Relaxed structures from a DFT study of Co on C's site in SiC (P63mc)

They can include metastable forms and reference structures, such as a clean host or a free molecule. Learned potentials proposed many of the starting structures, and made any amorphous part.

A periodic cell (C47CoSi48, charge -1), relaxed in r2SCAN:
96
Lattice="0 0 10.0772 9.2335 5.3309 0 0 10.6619 0" pbc="T T T"
Si 4.602 2.659 0.003
Si 3.057 5.345 0.007
Si 6.098 5.332 0.001
Si 1.508 8.012 0.018
Si 4.599 7.99 0.005
Si 7.691 7.965 0.017
Si 6.155 10.64 0.006
Si 9.217 10.653 0.006
Si 7.665 13.28 0.001
Si 8.929 5.157 0.357
Co 1.296 0.749 1.342
C 4.607 2.662 1.893
C 1.585 2.75 1.885
C 3.047 5.343 1.895
C 6.038 5.34 1.883
C 1.514 7.979 1.909
C 4.595 7.989 1.896
C 7.665 7.987 1.907
C 6.147 10.631 1.895
C 3.172 10.664 1.886
C 9.214 10.652 1.897
C 7.641 13.224 1.883
Si 7.595 4.387 2.313
Si 4.564 4.438 2.527
Si 1.526 4.459 2.52
Si 3.062 7.103 2.533
Si 6.125 7.094 2.524
Si 4.622 9.758 2.521
Si 7.681 9.765 2.533
Si 6.123 12.399 2.527
Si 9.203 12.423 2.524
Si 3.093 1.789 2.557
Si 0.014 1.88 2.566
Si 1.634 9.736 2.567
C 7.711 4.454 4.31
C 3.063 1.771 4.435
C 1.528 4.448 4.417
C 4.6 4.434 4.42
C 3.065 7.105 4.428
C 6.141 7.104 4.418
C 9.216 7.123 4.441
C 1.542 9.754 4.442
C 4.613 9.764 4.417
C 7.684 9.767 4.428
C 6.138 12.431 4.42
C 9.22 12.431 4.418
Si 3.065 5.327 5.048
Si 6.16 5.321 5.009
Si 9.226 5.329 5.019
Si 4.606 7.992 5.047
Si 6.144 10.655 5.047
Si 9.223 10.658 5.048
Si 7.686 13.339 5.009
Si 1.527 2.671 5.055
Si 4.605 2.66 5.051
Si 1.524 7.985 5.062
Si 7.675 7.992 5.062
Si 3.075 10.652 5.055
C 1.522 2.663 6.935
C 4.602 2.659 6.932
C 3.059 5.329 6.929
C 6.151 5.32 6.915
C 9.216 5.323 6.918
C 1.514 7.991 6.948
C 4.603 7.991 6.931
C 7.676 7.981 6.948
C 6.143 10.65 6.929
C 3.065 10.652 6.936
C 9.219 10.656 6.931
C 7.681 13.332 6.915
Si 1.517 0.878 7.603
Si 6.143 3.548 7.561
Si 3.067 3.551 7.566
Si 1.521 6.216 7.575
Si 4.603 6.212 7.553
Si 7.692 6.196 7.589
Si 3.061 8.878 7.567
Si 6.143 8.874 7.574
Si 9.217 8.876 7.567
Si 4.607 11.545 7.566
Si 7.68 11.545 7.553
Si 9.21 14.227 7.59
C 1.658 0.959 9.409
C 4.581 6.227 9.442
C 7.681 11.52 9.442
C 6.14 3.547 9.459
C 3.089 3.587 9.454
C 1.517 6.222 9.467
C 7.641 6.199 9.483
C 3.063 8.876 9.458
C 6.145 8.868 9.466
C 9.216 8.88 9.459
C 4.649 11.547 9.454
C 9.188 14.182 9.484
Si 1.549 2.696 10.035
Si 3.107 10.659 10.035

A periodic cell (C47CoSi48, charge -1, atomic moments summing to 1 μB), relaxed in r2SCAN:
96
Lattice="0 0 10.0772 9.2335 5.3309 0 0 10.6619 0" pbc="T T T"
Si 4.617 2.675 0.008
Si -0.001 5.339 0.008
Si 3.072 5.339 0.006
Si 6.159 5.344 0.006
Si 1.536 8.02 0.006
Si 4.616 8.005 0.007
Si 3.075 10.675 0.004
Si 6.16 10.67 0.006
Si 7.698 13.349 0.009
Co 9.221 15.79 1.828
C 1.554 2.685 1.881
C 4.614 2.665 1.894
C 3.05 5.327 1.887
C 6.055 5.338 1.893
C 1.559 7.974 1.893
C 4.62 7.994 1.894
C 7.681 8.007 1.882
C 6.176 10.649 1.887
C 3.174 10.669 1.891
C 9.232 10.671 1.893
C 7.666 13.286 1.894
Si 0.009 1.763 2.503
Si 1.528 4.447 2.512
Si 4.565 4.439 2.52
Si 3.087 7.09 2.519
Si 6.155 7.101 2.519
Si 4.663 9.765 2.518
Si 7.703 9.776 2.514
Si 3.076 12.435 2.518
Si 6.142 12.413 2.521
Si 9.23 12.458 2.53
Si 7.493 4.379 2.612
Si 1.725 9.738 2.618
C -0.001 1.79 4.419
C 1.533 4.448 4.408
C 4.596 4.434 4.415
C -0.001 7.118 4.426
C 3.086 7.096 4.415
C 6.158 7.101 4.418
C 4.636 9.765 4.414
C 7.699 9.779 4.409
C 3.075 12.433 4.416
C 6.146 12.427 4.416
C 7.632 4.415 4.485
C 1.602 9.747 4.487
Si 1.533 2.669 5.027
Si 0.001 5.335 5.038
Si 3.069 5.327 5.042
Si 4.622 7.992 5.039
Si 7.701 8.002 5.027
Si 0.002 10.648 4.974
Si 6.164 10.657 5.043
Si 4.612 13.322 5.041
Si 6.123 5.325 5.061
Si 1.558 7.983 5.059
Si 3.111 10.658 5.061
Si 7.677 13.314 5.061
C 1.541 2.682 6.907
C 4.619 2.67 6.931
C 0.001 5.336 6.928
C 3.072 5.334 6.931
C 6.13 5.337 6.93
C 9.231 5.336 6.895
C 1.547 7.988 6.934
C 4.616 8.001 6.929
C 7.69 8.015 6.907
C 3.103 10.667 6.929
C 6.161 10.667 6.931
C 7.688 13.321 6.936
Si 1.559 0.904 7.51
Si 7.675 6.237 7.508
Si 0.003 8.881 7.531
Si 0.001 3.557 7.551
Si 3.078 3.558 7.56
Si 6.156 3.562 7.565
Si 1.537 6.222 7.571
Si 4.607 6.228 7.57
Si 3.08 8.893 7.562
Si 6.155 8.891 7.559
Si 4.627 11.558 7.571
Si 7.699 11.553 7.57
C 1.584 0.93 9.375
C -0.001 3.562 9.45
C 7.649 6.262 9.371
C 0.002 8.878 9.413
C 3.083 3.567 9.451
C 6.157 3.568 9.46
C 1.537 6.23 9.46
C 4.608 6.231 9.46
C 3.08 8.897 9.457
C 6.152 8.899 9.451
C 4.627 11.562 9.46
C 7.698 11.559 9.459
Si 9.23 5.4 9.881
Si 1.543 2.672 10.073
Si 7.689 8.001 10.074

A periodic cell (C47CoSi48, charge +1), relaxed in r2SCAN:
96
Lattice="0 0 10.0772 9.2335 5.3309 0 0 10.6619 0" pbc="T T T"
Si 4.602 2.659 0.003
Si 3.064 5.325 0.005
Si 1.521 7.988 0.008
Si 4.601 7.986 0.007
Si 7.677 7.99 0.006
Si 6.14 10.656 0.005
Si 9.215 10.658 0.007
Co 0.969 0.56 1.499
C 1.538 2.66 1.891
C 4.616 2.668 1.891
C 3.084 5.313 1.892
C 6.183 5.352 1.874
C 1.542 7.933 1.903
C 4.597 7.996 1.897
C 7.641 8.034 1.9
C 9.221 10.648 1.897
C 3.068 10.668 1.892
C 6.138 10.679 1.893
C 7.723 13.344 1.875
Si 1.534 4.44 2.533
Si 4.631 4.432 2.526
Si 7.735 4.468 2.493
Si -0.001 7.083 2.531
Si 3.083 7.073 2.535
Si 6.133 7.124 2.53
Si 4.608 9.774 2.532
Si 7.665 9.798 2.534
Si 6.151 12.459 2.526
Si 3.088 1.786 2.561
Si 9.149 7.259 2.629
Si 1.626 9.626 2.631
C 3.063 1.77 4.439
C 1.533 4.439 4.423
C 4.615 4.436 4.413
C 7.715 4.457 4.388
C 3.073 7.096 4.425
C 6.141 7.113 4.419
C 4.608 9.773 4.423
C 7.679 9.778 4.424
C 6.147 12.444 4.413
C 9.227 12.428 4.42
C 9.204 7.135 4.473
C 1.545 9.736 4.475
Si 0.003 0.004 5.045
Si 4.612 2.665 5.049
Si 3.076 5.322 5.048
Si 6.149 5.335 5.024
Si 6.145 10.666 5.047
Si 9.223 10.655 5.05
Si 7.692 13.323 5.024
Si 1.532 2.672 5.066
Si 1.535 7.96 5.073
Si 4.604 7.994 5.051
Si 7.66 8.014 5.071
Si 3.079 10.655 5.066
C 1.524 2.659 6.949
C 4.603 2.658 6.933
C 3.064 5.319 6.934
C 6.141 5.32 6.909
C 9.218 5.324 6.929
C 1.527 7.973 6.943
C 4.6 7.991 6.936
C 7.668 8.002 6.942
C 3.062 10.653 6.949
C 6.137 10.659 6.933
C 9.219 10.653 6.935
C 7.676 13.322 6.909
Si 7.661 6.221 7.528
Si 9.215 14.189 7.529
Si 1.524 0.882 7.561
Si 3.069 3.547 7.567
Si 6.142 3.548 7.551
Si 1.526 6.202 7.573
Si 4.602 6.211 7.555
Si 3.062 8.871 7.568
Si 6.133 8.884 7.573
Si 9.213 8.881 7.567
Si 4.605 11.547 7.567
Si 7.678 11.543 7.556
C 6.14 3.547 9.45
C 7.64 6.222 9.413
C 9.204 14.171 9.414
C 1.535 0.889 9.467
C 3.068 3.55 9.459
C 1.524 6.208 9.466
C 4.598 6.213 9.454
C 3.06 8.869 9.462
C 6.136 8.881 9.466
C 9.21 8.881 9.461
C 4.605 11.546 9.459
C 7.677 11.539 9.454
Si 9.146 5.283 9.898
Si 1.517 2.689 10.064
Si 6.129 5.325 10.061
Si 3.084 10.634 10.064
Si 7.673 13.309 10.062

A periodic cell (C47CoSi48, charge +3, atomic moments summing to 1.8 μB), relaxed in r2SCAN:
96
Lattice="0 0 10.0772 9.2335 5.3309 0 0 10.6619 0" pbc="T T T"
Si 3.064 5.338 0
Si 4.613 7.98 0.005
Si 6.153 10.647 0.002
Si 9.217 10.668 0.004
Co 1.228 11.356 1.354
C 1.56 2.668 1.879
C 4.628 2.672 1.89
C 3.065 5.317 1.889
C 6.161 5.343 1.876
C 1.527 7.961 1.893
C 4.599 7.987 1.896
C 7.66 8.003 1.89
C 3.087 10.675 1.885
C 6.136 10.657 1.89
C 9.215 10.651 1.895
C 7.707 13.326 1.878
Si 4.597 4.438 2.532
Si 1.521 4.464 2.547
Si 3.08 7.079 2.539
Si 6.134 7.114 2.541
Si 7.672 9.787 2.538
Si 6.14 12.424 2.533
Si 9.227 12.416 2.542
Si 3.135 1.816 2.581
Si 7.52 4.342 2.585
Si 9.16 7.251 2.626
Si 1.634 9.627 2.641
Si 4.628 9.749 2.55
C 3.069 1.772 4.436
C 1.526 4.437 4.423
C 4.605 4.435 4.413
C 7.684 4.436 4.407
C 3.066 7.096 4.423
C 6.14 7.104 4.423
C 4.605 9.766 4.427
C 7.678 9.769 4.422
C 6.143 12.432 4.415
C 9.222 12.427 4.424
C 9.209 7.116 4.451
C 1.534 9.746 4.461
Si 6.124 5.338 5.048
Si 9.222 5.325 5.036
Si 7.685 13.297 5.049
Si 1.537 2.673 5.058
Si 4.617 2.666 5.058
Si 3.068 5.323 5.052
Si 1.529 7.955 5.071
Si 4.6 7.987 5.054
Si 7.656 8.007 5.067
Si 3.084 10.658 5.062
Si 6.144 10.657 5.053
Si 9.216 10.651 5.054
C 1.525 2.663 6.939
C 4.606 2.66 6.932
C 3.063 5.324 6.932
C 6.133 5.32 6.922
C 9.211 5.32 6.922
C 1.528 7.977 6.942
C 4.602 7.989 6.933
C 7.673 7.998 6.938
C 3.066 10.653 6.944
C 6.141 10.654 6.934
C 9.218 10.654 6.934
C 7.674 13.315 6.924
Si 1.525 0.886 7.515
Si 7.655 6.222 7.519
Si 9.216 14.183 7.521
Si 6.142 3.546 7.553
Si 3.076 3.554 7.552
Si 1.524 6.202 7.569
Si 4.597 6.215 7.56
Si 3.067 8.866 7.556
Si 6.133 8.882 7.568
Si 9.213 8.886 7.556
Si 4.615 11.55 7.553
Si 7.68 11.536 7.561
C 1.538 0.891 9.444
C 3.082 3.562 9.447
C 7.64 6.221 9.425
C 4.625 11.551 9.45
C 9.208 14.173 9.43
C 6.141 3.546 9.452
C 1.524 6.216 9.464
C 4.601 6.212 9.458
C 3.071 8.861 9.452
C 6.144 8.875 9.463
C 9.211 8.889 9.452
C 7.679 11.541 9.459
Si 9.134 5.28 9.829
Si 1.531 2.753 10.031
Si 3.147 10.61 10.026
Si 4.606 2.661 10.075
Si 6.12 5.315 10.058
Si 1.531 7.986 10.074
Si 7.68 7.996 10.073
Si 7.662 13.306 10.06

A periodic cell (C47CoSi48, charge -3), relaxed in r2SCAN:
96
Lattice="0 0 10.0772 9.2335 5.3309 0 0 10.6619 0" pbc="T T T"
Si 4.618 2.667 0.009
Si 3.077 5.347 0.019
Si 6.162 5.325 0.044
Si 1.519 8.016 0.019
Si 4.608 7.992 0.016
Si 7.697 7.97 0.013
Si 6.16 10.653 0.013
Si 9.229 10.655 0.011
Si 7.684 13.311 0.022
Si 8.915 5.157 0.295
Co 1.32 11.388 1.322
C 4.623 2.688 1.895
C 1.6 2.756 1.886
C 6.156 5.331 1.927
C 3.082 5.353 1.903
C 1.506 7.955 1.891
C 4.608 7.989 1.899
C 7.67 8.002 1.904
C 6.128 10.628 1.899
C 9.226 10.637 1.897
C 3.176 10.71 1.854
C 7.642 13.188 1.881
Si 7.856 14.995 2.378
Si 0.023 1.864 2.537
Si 1.548 4.458 2.516
Si 4.628 4.459 2.531
Si 3.059 7.126 2.518
Si 6.143 7.085 2.528
Si 4.56 9.768 2.507
Si 7.678 9.766 2.524
Si 3.108 12.442 2.534
Si 6.125 12.399 2.517
Si 9.202 12.42 2.516
Si 1.099 9.701 2.587
C 3.057 1.769 4.424
C 1.523 4.447 4.418
C 4.589 4.435 4.426
C 7.648 4.431 4.411
C 3.059 7.109 4.421
C 6.136 7.102 4.428
C 9.204 7.113 4.434
C 4.6 9.76 4.415
C 7.678 9.769 4.421
C 6.124 12.423 4.418
C 9.208 12.43 4.418
C 1.502 9.755 4.457
Si 1.518 2.663 5.041
Si 4.596 2.659 5.044
Si 3.061 5.332 5.043
Si 6.143 5.311 5.04
Si 9.187 5.311 5.045
Si 1.515 7.996 5.05
Si 4.601 7.994 5.044
Si 3.044 10.639 5.024
Si 6.131 10.651 5.038
Si 9.217 10.661 5.042
Si 7.664 13.34 5.027
Si 7.674 7.994 5.051
C 1.523 2.662 6.926
C 4.604 2.664 6.927
C 3.064 5.331 6.932
C 6.135 5.33 6.936
C 9.207 5.328 6.934
C 1.524 7.985 6.934
C 4.603 7.99 6.936
C 7.677 7.994 6.933
C 3.064 10.653 6.918
C 6.143 10.651 6.924
C 9.221 10.656 6.93
C 7.677 13.317 6.926
Si 3.066 3.551 7.567
Si 6.147 3.553 7.569
Si 1.525 6.218 7.574
Si 4.608 6.215 7.579
Si 7.681 6.212 7.582
Si 3.061 8.885 7.565
Si 6.143 8.878 7.573
Si 9.22 8.875 7.562
Si 1.52 11.538 7.598
Si 4.604 11.547 7.559
Si 7.681 11.543 7.566
Si 9.217 14.215 7.576
C 7.643 6.232 9.439
C 1.682 11.625 9.388
C 4.666 11.562 9.438
C 9.213 14.164 9.439
C 3.096 3.589 9.455
C 6.152 3.553 9.461
C 1.534 6.218 9.464
C 4.609 6.221 9.469
C 3.077 8.881 9.456
C 6.152 8.878 9.464
C 9.226 8.882 9.454
C 7.694 11.525 9.45
Si 1.553 2.684 10.042
Si 3.125 10.671 10.057

A periodic cell (C47CoSi48, charge -2, atomic moments summing to 0.4 μB), relaxed in r2SCAN:
96
Lattice="0 0 10.0772 9.2335 5.3309 0 0 10.6619 0" pbc="T T T"
Si 4.609 2.661 0.003
Si 6.122 5.328 0.017
Si 3.067 5.35 0.009
Si 1.511 8.013 0.011
Si 4.603 7.992 0.006
Si 7.694 7.965 0.008
Si 6.161 10.643 0.009
Si 9.221 10.654 0.004
Si 7.67 13.291 0.008
Si 8.899 5.151 0.346
Co 1.295 0.764 1.293
C 4.61 2.664 1.892
C 1.592 2.759 1.88
C 3.063 5.347 1.896
C 6.089 5.328 1.902
C 1.517 7.964 1.892
C 4.602 7.987 1.894
C 7.663 7.995 1.9
C 6.131 10.627 1.896
C 9.217 10.648 1.893
C 3.132 10.652 1.889
C 7.639 13.211 1.879
Si 7.716 15.033 2.338
Si 0.015 1.875 2.542
Si 4.59 4.442 2.526
Si 1.534 4.462 2.513
Si 3.062 7.11 2.521
Si 6.133 7.085 2.523
Si 4.591 9.757 2.513
Si 7.675 9.765 2.525
Si 3.091 12.443 2.546
Si 6.125 12.398 2.519
Si 9.202 12.431 2.515
Si 1.461 9.74 2.555
C 3.058 1.769 4.429
C 1.525 4.449 4.413
C 4.593 4.432 4.421
C 7.676 4.438 4.364
C 3.062 7.106 4.42
C 6.139 7.1 4.42
C 9.211 7.115 4.429
C 1.528 9.757 4.445
C 4.608 9.761 4.413
C 7.681 9.768 4.421
C 6.131 12.425 4.417
C 9.213 12.434 4.413
Si 1.521 2.668 5.044
Si 4.601 2.658 5.046
Si 3.063 5.33 5.043
Si 6.153 5.31 5.024
Si 9.206 5.316 5.023
Si 4.604 7.99 5.043
Si 3.063 10.644 5.043
Si 6.139 10.653 5.042
Si 9.22 10.662 5.04
Si 7.673 13.341 5.02
Si 1.52 7.992 5.051
Si 7.675 7.991 5.052
C 1.522 2.664 6.923
C 4.602 2.659 6.929
C 3.061 5.329 6.927
C 6.14 5.324 6.924
C 9.211 5.325 6.923
C 1.517 7.989 6.937
C 4.603 7.991 6.931
C 7.677 7.987 6.936
C 3.066 10.651 6.923
C 6.141 10.652 6.926
C 9.221 10.658 6.926
C 7.678 13.322 6.922
Si 1.52 0.879 7.591
Si 3.065 3.551 7.564
Si 6.143 3.55 7.562
Si 1.523 6.217 7.57
Si 4.605 6.214 7.562
Si 7.684 6.203 7.583
Si 3.059 8.88 7.56
Si 6.144 8.876 7.571
Si 9.218 8.877 7.558
Si 4.602 11.543 7.565
Si 7.681 11.543 7.558
Si 9.211 14.223 7.583
C 3.097 3.596 9.45
C 9.221 8.882 9.449
C 7.687 11.519 9.443
C 1.702 11.643 9.378
C 6.142 3.547 9.457
C 1.524 6.219 9.461
C 4.59 6.227 9.451
C 7.633 6.214 9.455
C 3.068 8.877 9.451
C 6.149 8.872 9.462
C 4.66 11.549 9.453
C 9.194 14.173 9.464
Si 1.557 2.699 10.026
Si 3.114 10.661 10.038

A periodic cell (C47CoSi48, charge -2, atomic moments summing to 1.5 μB), relaxed in r2SCAN:
96
Lattice="0 0 10.0772 9.2335 5.3309 0 0 10.6619 0" pbc="T T T"
Si 4.6 2.658 0.013
Si 3.063 5.327 0.018
Si 6.144 5.324 0.021
Si 1.517 7.995 0.015
Si 4.601 7.985 0.017
Si 7.68 7.982 0.015
Si 6.142 10.655 0.018
Si 9.214 10.658 0.017
Si 7.681 13.324 0.021
Si 9.114 5.264 0.055
Co 1.354 0.782 1.344
C 1.546 2.727 1.91
C 4.614 2.666 1.895
C 3.066 5.323 1.903
C 6.136 5.331 1.893
C 1.536 7.946 1.891
C 4.604 7.986 1.901
C 7.647 8.023 1.891
C 3.135 10.642 1.91
C 6.14 10.658 1.903
C 9.216 10.66 1.901
C 7.683 13.316 1.894
Si 1.518 4.434 2.524
Si 4.616 4.44 2.52
Si 7.819 4.518 2.463
Si 3.069 7.097 2.522
Si 6.146 7.09 2.518
Si 4.596 9.764 2.524
Si 7.678 9.775 2.522
Si 6.152 12.444 2.519
Si 9.211 12.443 2.52
Si 3.085 1.784 2.551
Si 9.111 7.042 2.568
Si 1.415 9.703 2.568
C 3.062 1.77 4.434
C 1.524 4.449 4.422
C 4.601 4.433 4.418
C 7.676 4.434 4.417
C 3.068 7.1 4.422
C 6.142 7.1 4.418
C 4.612 9.76 4.423
C 7.681 9.771 4.422
C 6.138 12.431 4.418
C 9.218 12.433 4.42
C 9.209 7.115 4.46
C 1.53 9.752 4.461
Si 1.517 2.667 5.041
Si 4.603 2.659 5.045
Si 3.066 5.325 5.042
Si 6.151 5.317 5.032
Si 9.21 5.32 5.041
Si 4.608 7.988 5.044
Si 3.065 10.645 5.04
Si 6.142 10.656 5.042
Si 9.22 10.66 5.043
Si 7.678 13.333 5.031
Si 1.527 7.985 5.051
Si 7.678 7.994 5.052
C 1.523 2.662 6.929
C 4.603 2.66 6.931
C 3.064 5.323 6.932
C 6.135 5.323 6.926
C 9.212 5.32 6.928
C 1.526 7.978 6.934
C 4.601 7.988 6.934
C 7.671 7.998 6.934
C 3.065 10.652 6.928
C 6.14 10.657 6.932
C 9.216 10.656 6.934
C 7.676 13.316 6.926
Si 1.516 0.877 7.566
Si 3.063 3.545 7.567
Si 6.145 3.549 7.567
Si 1.524 6.208 7.573
Si 4.603 6.211 7.57
Si 7.676 6.214 7.558
Si 3.06 8.877 7.565
Si 6.137 8.88 7.572
Si 9.216 8.876 7.564
Si 4.6 11.545 7.566
Si 7.678 11.545 7.57
Si 9.218 14.205 7.559
C 1.548 0.897 9.39
C 7.646 6.227 9.43
C 9.214 14.173 9.431
C 6.141 3.548 9.46
C 3.072 3.557 9.456
C 1.524 6.209 9.463
C 4.598 6.213 9.461
C 3.064 8.866 9.457
C 6.137 8.88 9.463
C 9.208 8.886 9.456
C 4.614 11.547 9.456
C 7.677 11.54 9.462
Si 1.517 2.684 10.068
Si 3.081 10.637 10.069

A periodic cell (C47CoSi48, atomic moments summing to 0.5 μB), relaxed in r2SCAN:
96
Lattice="0 0 10.0772 9.2335 5.3309 0 0 10.6619 0" pbc="T T T"
Si 4.6 2.658 0.007
Si 3.064 5.336 0.011
Si 6.134 5.321 0.008
Si 1.518 7.999 0.014
Si 4.604 7.987 0.012
Si 7.684 7.98 0.014
Si 6.15 10.651 0.011
Si 9.217 10.66 0.012
Si 7.673 13.317 0.008
Co 1.297 0.75 1.371
C 1.57 2.737 1.891
C 4.614 2.666 1.894
C 3.06 5.341 1.896
C 6.113 5.332 1.894
C 1.515 7.972 1.902
C 4.602 7.988 1.899
C 7.66 7.992 1.901
C 6.151 10.643 1.896
C 3.152 10.657 1.892
C 9.217 10.657 1.899
C 7.672 13.292 1.894
Si 4.588 4.438 2.53
Si 1.528 4.457 2.526
Si 3.066 7.103 2.533
Si 6.132 7.098 2.533
Si 4.62 9.761 2.526
Si 7.683 9.769 2.533
Si 6.135 12.418 2.53
Si 9.211 12.426 2.533
Si 3.099 1.792 2.559
Si 7.597 4.387 2.559
Si 9.212 7.19 2.561
Si 1.595 9.717 2.562
C 3.059 1.769 4.432
C 1.52 4.444 4.419
C 4.591 4.433 4.423
C 7.658 4.424 4.445
C 3.059 7.101 4.426
C 6.133 7.097 4.426
C 9.2 7.105 4.434
C 1.517 9.75 4.434
C 4.606 9.76 4.418
C 7.677 9.764 4.426
C 6.132 12.425 4.423
C 9.21 12.428 4.426
Si 1.519 2.666 5.039
Si 3.057 5.326 5.049
Si 9.209 5.319 5.033
Si 4.598 7.989 5.05
Si 3.066 10.648 5.039
Si 6.138 10.649 5.049
Si 9.215 10.653 5.05
Si 4.6 2.658 5.052
Si 6.125 5.322 5.053
Si 1.518 7.977 5.056
Si 7.666 7.991 5.056
Si 7.669 13.308 5.053
C 1.519 2.664 6.922
C 4.601 2.658 6.934
C 3.06 5.326 6.935
C 6.133 5.321 6.937
C 9.215 5.322 6.922
C 1.519 7.984 6.939
C 4.599 7.987 6.936
C 7.672 7.988 6.939
C 3.065 10.649 6.922
C 6.14 10.652 6.935
C 9.215 10.654 6.936
C 7.673 13.315 6.937
Si 1.53 0.885 7.54
Si 3.064 3.549 7.559
Si 6.138 3.545 7.569
Si 1.521 6.21 7.571
Si 4.598 6.213 7.569
Si 7.673 6.209 7.555
Si 3.06 8.874 7.561
Si 6.137 8.877 7.571
Si 9.214 8.878 7.561
Si 4.604 11.543 7.559
Si 7.678 11.54 7.569
Si 9.212 14.205 7.555
C 1.578 0.913 9.387
C 6.14 3.547 9.464
C 3.077 3.564 9.451
C 1.523 6.217 9.464
C 4.604 6.216 9.462
C 7.666 6.207 9.452
C 3.064 8.867 9.456
C 6.144 8.875 9.464
C 9.21 8.885 9.455
C 4.623 11.548 9.451
C 7.683 11.544 9.462
C 9.207 14.2 9.453
Si 1.527 2.706 10.05
Si 9.219 5.325 9.994
Si 3.105 10.635 10.05

A periodic cell (C47CoSi48, charge +2, atomic moments summing to 1 μB), relaxed in r2SCAN:
96
Lattice="0 0 10.0772 9.2335 5.3309 0 0 10.6619 0" pbc="T T T"
Si 4.607 2.66 -0.001
Si 3.065 5.332 0.003
Si 1.53 7.989 0.001
Si 4.609 7.984 0.006
Si 7.683 7.993 0
Si 6.149 10.651 0.004
Si 9.218 10.663 0.006
Co 1.101 11.293 1.403
C 1.551 2.668 1.889
C 4.623 2.67 1.89
C 3.07 5.319 1.891
C 6.168 5.344 1.874
C 1.533 7.96 1.897
C 4.601 7.992 1.897
C 7.66 8.01 1.895
C 3.086 10.672 1.891
C 6.14 10.661 1.892
C 9.221 10.651 1.896
C 7.711 13.332 1.875
Si 1.528 4.449 2.538
Si 4.606 4.436 2.527
Si 3.081 7.08 2.534
Si 6.136 7.118 2.535
Si 4.617 9.762 2.54
Si 7.673 9.789 2.534
Si 6.143 12.432 2.527
Si 9.231 12.417 2.536
Si 3.113 1.799 2.564
Si 7.584 4.379 2.555
Si 9.172 7.256 2.637
Si 1.64 9.643 2.643
C 3.068 1.771 4.434
C 1.529 4.436 4.423
C 4.609 4.435 4.411
C 7.694 4.442 4.395
C 3.07 7.095 4.423
C 6.141 7.107 4.421
C 4.606 9.769 4.424
C 7.679 9.773 4.423
C 6.146 12.436 4.412
C 9.225 12.427 4.422
C 9.206 7.124 4.468
C 1.539 9.741 4.471
Si 3.07 5.321 5.049
Si 6.133 5.336 5.037
Si 9.229 5.329 5.038
Si 6.144 10.66 5.05
Si 7.688 13.305 5.038
Si 1.536 2.671 5.063
Si 4.614 2.664 5.051
Si 1.534 7.958 5.071
Si 4.601 7.991 5.052
Si 7.659 8.011 5.069
Si 3.081 10.657 5.065
Si 9.221 10.651 5.051
C 1.526 2.66 6.944
C 4.605 2.659 6.93
C 3.064 5.321 6.932
C 6.135 5.319 6.913
C 9.212 5.319 6.92
C 1.531 7.974 6.941
C 4.602 7.989 6.934
C 7.67 8.001 6.939
C 3.066 10.654 6.946
C 6.14 10.656 6.933
C 9.22 10.653 6.934
C 7.674 13.315 6.914
Si 1.526 0.882 7.534
Si 6.142 3.546 7.549
Si 7.656 6.222 7.516
Si 9.217 14.182 7.517
Si 3.073 3.55 7.56
Si 1.527 6.201 7.571
Si 4.599 6.213 7.558
Si 3.067 8.87 7.561
Si 6.134 8.883 7.571
Si 9.215 8.883 7.56
Si 4.611 11.549 7.56
Si 7.68 11.538 7.558
C 1.533 0.886 9.444
C 6.142 3.546 9.448
C 7.637 6.223 9.413
C 9.207 14.167 9.415
C 3.076 3.555 9.455
C 1.526 6.214 9.466
C 4.599 6.213 9.456
C 3.07 8.87 9.457
C 6.144 8.878 9.466
C 9.216 8.886 9.456
C 4.617 11.549 9.455
C 7.68 11.539 9.456
Si 9.142 5.282 9.818
Si 1.53 2.718 10.049
Si 3.119 10.629 10.049
Si 6.124 5.319 10.056
Si 7.668 13.307 10.057

A periodic cell (C47CoSi48, charge -1), relaxed in r2SCAN:
96
Lattice="0 0 10.0772 9.2335 5.3309 0 0 10.6619 0" pbc="T T T"
C 1.579 2.688 1.821
C 7.676 8.01 1.839
C 0.003 10.637 1.839
C 0.001 5.33 1.877
C 3.085 5.337 1.875
C 6.159 5.332 1.879
C 1.542 7.991 1.878
C 4.614 7.999 1.878
C 3.078 10.663 1.877
C 6.153 10.667 1.878
C 4.626 13.33 1.875
C 7.696 13.323 1.878
Si 0.022 1.789 2.486
Si 3.071 1.788 2.493
Si 1.546 4.431 2.493
Si 4.62 4.444 2.508
Si 0 7.104 2.509
Si 3.079 7.109 2.507
Si 6.167 7.118 2.499
Si 1.526 9.776 2.499
Si 4.614 9.775 2.509
Si 7.691 9.761 2.499
Si 6.157 12.439 2.507
Si 7.709 15.109 2.499
C 3.072 1.78 4.384
C 1.539 4.436 4.384
C 4.623 4.446 4.403
C 3.076 7.109 4.402
C 6.154 7.112 4.39
C 1.533 9.771 4.389
C 4.606 9.778 4.405
C 7.689 9.769 4.389
C 6.154 12.436 4.402
C 9.232 12.428 4.405
C 7.698 15.101 4.39
Si 1.552 2.673 5.036
Si 4.612 2.67 5.025
Si -0.001 5.307 5.021
Si 3.08 5.325 5.025
Si 6.175 5.342 5.022
Si 1.533 7.991 5.028
Si 4.614 8.002 5.027
Si 3.057 10.673 5.021
Si 6.148 10.659 5.028
Si 7.698 13.321 5.027
Si 7.65 8.02 5.068
Si 9.232 15.943 5.068
Co 9.227 7.104 6.119
C 3.083 5.336 6.91
C 6.144 5.324 6.911
C 1.539 7.987 6.914
C 4.609 8 6.914
C 3.087 10.656 6.907
C 6.147 10.666 6.914
C 9.232 10.673 6.908
C 4.623 13.329 6.91
C 7.693 13.319 6.914
C 1.598 2.7 6.993
C 7.63 8.031 7.013
C 9.231 15.919 7.012
Si 1.546 6.216 7.542
Si 4.615 6.225 7.544
Si 3.072 8.88 7.543
Si 7.688 11.547 7.544
Si 4.617 11.557 7.542
Si 6.16 14.21 7.544
Si 0.002 3.602 7.585
Si 3.098 3.566 7.554
Si 7.652 6.194 7.589
Si 0.001 8.859 7.565
Si 6.134 8.897 7.564
Si 1.582 11.528 7.585
C 3.109 3.572 9.435
C 1.545 6.212 9.439
C 4.623 6.228 9.44
C 0.003 8.856 9.446
C 3.072 8.886 9.44
C 6.132 8.901 9.446
C 7.693 11.544 9.44
C 4.614 11.558 9.439
C 6.167 14.217 9.44
C 0.003 3.561 9.455
C 7.692 6.217 9.458
C 1.546 11.549 9.454
Si 1.555 2.675 10.049
Si 4.623 2.673 10.066
Si 0.001 5.33 10.072
Si 3.088 5.333 10.066
Si 6.158 5.332 10.074
Si 1.538 7.988 10.069
Si 4.612 8.004 10.069
Si 7.687 8.003 10.06
Si 0.002 10.652 10.06
Si 3.078 10.663 10.072
Si 6.148 10.664 10.069
Si 7.699 13.319 10.069
